Relaxed structures from a DFT study of a single Pt adatom on Pt(111) under 1.5% of biaxial compression

They can include metastable forms and reference structures, such as a clean host or a free molecule. Learned potentials proposed many of the starting structures, and made any amorphous part.

A clean slab (Pt64), relaxed in r2SCAN+rVV10 with the first 32 atoms held:
64
Lattice="10.937 0 0 5.4685 9.4717 0 0 0 22.3" pbc="T T F"
Pt 1.367 0.789 2
Pt 4.101 0.789 2
Pt 6.836 0.789 2
Pt 9.57 0.789 2
Pt 2.734 3.157 2
Pt 5.468 3.157 2
Pt 8.203 3.157 2
Pt 10.937 3.157 2
Pt 4.101 5.525 2
Pt 6.836 5.525 2
Pt 9.57 5.525 2
Pt 12.304 5.525 2
Pt 5.468 7.893 2
Pt 8.203 7.893 2
Pt 10.937 7.893 2
Pt 13.671 7.893 2
Pt 2.734 1.579 4.266
Pt 5.468 1.579 4.266
Pt 8.203 1.579 4.266
Pt 10.937 1.579 4.266
Pt 4.101 3.946 4.266
Pt 6.836 3.946 4.266
Pt 9.57 3.946 4.266
Pt 12.304 3.946 4.266
Pt 5.468 6.314 4.266
Pt 8.203 6.314 4.266
Pt 10.937 6.314 4.266
Pt 13.671 6.314 4.266
Pt 6.836 8.682 4.266
Pt 9.57 8.682 4.266
Pt 12.304 8.682 4.266
Pt 15.038 8.682 4.266
Pt 0 0 6.555
Pt 2.734 0 6.555
Pt 5.468 0 6.555
Pt 8.203 0 6.555
Pt 1.367 2.368 6.555
Pt 4.101 2.368 6.555
Pt 6.836 2.368 6.555
Pt 9.57 2.368 6.555
Pt 2.734 4.736 6.555
Pt 5.468 4.736 6.555
Pt 8.203 4.736 6.555
Pt 10.937 4.736 6.555
Pt 4.101 7.104 6.555
Pt 6.836 7.104 6.555
Pt 9.57 7.104 6.555
Pt 12.304 7.104 6.555
Pt 1.367 0.789 8.872
Pt 4.101 0.789 8.872
Pt 6.836 0.789 8.872
Pt 9.57 0.789 8.872
Pt 2.734 3.157 8.872
Pt 5.468 3.157 8.872
Pt 8.203 3.157 8.872
Pt 10.937 3.157 8.872
Pt 4.101 5.525 8.872
Pt 6.836 5.525 8.872
Pt 9.57 5.525 8.872
Pt 12.304 5.525 8.872
Pt 5.468 7.893 8.872
Pt 8.203 7.893 8.872
Pt 10.937 7.893 8.872
Pt 13.671 7.893 8.872

A clean slab (Pt64), relaxed in PBEsol with the first 32 atoms held:
64
Lattice="10.9167 0 0 5.4583 9.4541 0 0 0 22.2585" pbc="T T F"
Pt 1.365 0.788 1.996
Pt 4.094 0.788 1.996
Pt 6.823 0.788 1.996
Pt 9.552 0.788 1.996
Pt 2.729 3.151 1.996
Pt 5.458 3.151 1.996
Pt 8.187 3.151 1.996
Pt 10.917 3.151 1.996
Pt 4.094 5.515 1.996
Pt 6.823 5.515 1.996
Pt 9.552 5.515 1.996
Pt 12.281 5.515 1.996
Pt 5.458 7.878 1.996
Pt 8.188 7.878 1.996
Pt 10.917 7.878 1.996
Pt 13.646 7.878 1.996
Pt 2.729 1.576 4.259
Pt 5.458 1.576 4.259
Pt 8.187 1.576 4.259
Pt 10.917 1.576 4.259
Pt 4.094 3.939 4.259
Pt 6.823 3.939 4.259
Pt 9.552 3.939 4.259
Pt 12.281 3.939 4.259
Pt 5.458 6.303 4.259
Pt 8.188 6.303 4.259
Pt 10.917 6.303 4.259
Pt 13.646 6.303 4.259
Pt 6.823 8.666 4.259
Pt 9.552 8.666 4.259
Pt 12.281 8.666 4.259
Pt 15.01 8.666 4.259
Pt 0 0 6.54
Pt 2.729 0 6.54
Pt 5.458 0 6.54
Pt 8.188 0 6.54
Pt 1.365 2.364 6.54
Pt 4.094 2.364 6.54
Pt 6.823 2.364 6.54
Pt 9.552 2.364 6.54
Pt 2.729 4.727 6.54
Pt 5.458 4.727 6.54
Pt 8.188 4.727 6.54
Pt 10.917 4.727 6.54
Pt 4.094 7.09 6.54
Pt 6.823 7.09 6.54
Pt 9.552 7.09 6.54
Pt 12.281 7.09 6.54
Pt 1.365 0.788 8.845
Pt 4.094 0.788 8.845
Pt 6.823 0.788 8.845
Pt 9.552 0.788 8.845
Pt 2.729 3.151 8.845
Pt 5.458 3.151 8.845
Pt 8.187 3.151 8.845
Pt 10.917 3.151 8.845
Pt 4.094 5.515 8.845
Pt 6.823 5.515 8.845
Pt 9.552 5.515 8.845
Pt 12.281 5.515 8.845
Pt 5.458 7.878 8.845
Pt 8.188 7.878 8.845
Pt 10.917 7.878 8.845
Pt 13.646 7.878 8.845

A clean slab (Pt64), relaxed in RPBE with the first 32 atoms held:
64
Lattice="11.1245 0 0 5.5622 9.6341 0 0 0 22.6822" pbc="T T F"
Pt 1.391 0.803 2.034
Pt 4.172 0.803 2.034
Pt 6.953 0.803 2.034
Pt 9.734 0.803 2.034
Pt 2.781 3.211 2.034
Pt 5.562 3.211 2.034
Pt 8.343 3.211 2.034
Pt 11.124 3.211 2.034
Pt 4.172 5.62 2.034
Pt 6.953 5.62 2.034
Pt 9.734 5.62 2.034
Pt 12.515 5.62 2.034
Pt 5.562 8.028 2.034
Pt 8.343 8.028 2.034
Pt 11.124 8.028 2.034
Pt 13.906 8.028 2.034
Pt 2.781 1.606 4.34
Pt 5.562 1.606 4.34
Pt 8.343 1.606 4.34
Pt 11.124 1.606 4.34
Pt 4.172 4.014 4.34
Pt 6.953 4.014 4.34
Pt 9.734 4.014 4.34
Pt 12.515 4.014 4.34
Pt 5.562 6.423 4.34
Pt 8.343 6.423 4.34
Pt 11.124 6.423 4.34
Pt 13.906 6.423 4.34
Pt 6.953 8.831 4.34
Pt 9.734 8.831 4.34
Pt 12.515 8.831 4.34
Pt 15.296 8.831 4.34
Pt 0 0 6.666
Pt 2.781 0 6.666
Pt 5.562 0 6.666
Pt 8.343 0 6.666
Pt 1.391 2.409 6.666
Pt 4.172 2.409 6.666
Pt 6.953 2.409 6.666
Pt 9.734 2.409 6.666
Pt 2.781 4.817 6.666
Pt 5.562 4.817 6.666
Pt 8.343 4.817 6.666
Pt 11.124 4.817 6.666
Pt 4.172 7.226 6.666
Pt 6.953 7.226 6.666
Pt 9.734 7.226 6.666
Pt 12.515 7.226 6.666
Pt 1.391 0.803 9.021
Pt 4.172 0.803 9.021
Pt 6.953 0.803 9.021
Pt 9.734 0.803 9.021
Pt 2.781 3.211 9.021
Pt 5.562 3.211 9.021
Pt 8.343 3.211 9.021
Pt 11.124 3.211 9.021
Pt 4.172 5.62 9.021
Pt 6.953 5.62 9.021
Pt 9.734 5.62 9.021
Pt 12.515 5.62 9.021
Pt 5.562 8.028 9.021
Pt 8.343 8.028 9.021
Pt 11.124 8.028 9.021
Pt 13.906 8.028 9.021
